Relaxed structures from a DFT study of the aqueous cleavage of the Si-Cl bond of SiH3-Cl by water (helped by HF); 3 further explicit waters

They can include metastable forms and fragments. Learned potentials proposed many of the starting structures.

The reactants' complex (1 Cl, 1 F, 12 H, 4 O and 1 Si atoms, singlet), relaxed in B3LYP-D4 in a continuum of water:
19
pbc="F F F"
Si -1.901 0.094 -1.442
Cl -2.397 1.071 -3.256
O 1.464 1.782 1.108
F -1.235 -1.163 0.875
O 2.188 0.159 -0.947
O -0.516 0.563 2.333
O 1.095 -2.212 -0.12
H -1.336 -1.2 -1.858
H -3.178 -0.02 -0.715
H -0.929 0.989 -0.792
H 1.739 0.431 -1.762
H 0.246 1.053 1.887
H 0.223 -1.927 0.228
H 1.756 1.208 0.351
H 1.795 -0.72 -0.718
H -1.223 1.216 2.459
H -0.929 -0.383 1.537
H 0.889 -2.833 -0.835
H 2.249 1.893 1.666

The products' complex (1 Cl, 1 F, 12 H, 4 O and 1 Si atoms, singlet), relaxed in B3LYP-D4 in a continuum of water:
19
pbc="F F F"
Si 1.82 1.987 0.844
Cl -0.974 1 -2.051
O -2.251 0.588 0.737
F -1.248 -1.261 1.87
O -0.389 -2.075 -1.877
O 0.784 -1.717 0.335
O 1.426 0.732 -0.184
H 2.367 3.127 0.07
H 0.625 2.434 1.6
H 2.842 1.444 1.764
H -3.206 0.456 0.614
H -1.873 0.707 -0.175
H -0.614 -1.134 -2.086
H 0.191 -2.37 -2.598
H 0.336 -1.949 -0.579
H 1.141 -0.772 0.204
H 0.031 -1.622 0.991
H -1.704 -0.46 1.369
H 0.696 0.885 -0.847

An intermediate (1 Cl, 1 F, 12 H, 4 O and 1 Si atoms, singlet), relaxed in B3LYP-D4 in a continuum of water:
19
pbc="F F F"
Si -0.017 0.006 -2.387
Cl 1.671 0.563 -4.065
O -0.462 -2.074 0.868
F -1.238 -0.396 -1.164
O 2.315 0.893 1.284
O -1.668 1.443 0.832
O 0.036 0.076 2.179
H -0.754 1.198 -2.844
H 1.055 0.153 -1.383
H -0.183 -1.279 -3.09
H -1.182 -2.619 1.224
H -0.134 -0.841 1.748
H -0.836 -1.629 0.077
H 2.295 0.793 0.317
H 3.066 0.35 1.576
H -1.693 0.847 0.053
H -2.57 1.442 1.192
H 0.955 0.387 1.853
H -0.657 0.688 1.73

An intermediate (1 Cl, 1 F, 12 H, 4 O and 1 Si atoms, singlet), relaxed in B3LYP-D4 in a continuum of water:
19
pbc="F F F"
Si 0.08 -1.261 -2.043
Cl 0.161 -1.039 -4.322
O 0.031 -1.538 -0.048
F -2.239 -0.737 1.078
O 1.944 -0.107 1.203
O -1.937 1.619 1.297
O 0.503 2.141 0.393
H 1.461 -1.768 -1.968
H -1.064 -2.185 -2.096
H -0.167 0.177 -1.837
H 0.749 -1.059 0.448
H 1.07 1.386 0.671
H -0.822 -1.284 0.387
H 2.842 -0.231 0.855
H 2.022 -0.232 2.163
H -2.117 0.299 1.196
H -1.972 1.898 2.226
H 0.469 2.08 -0.575
H -1.012 1.843 0.972
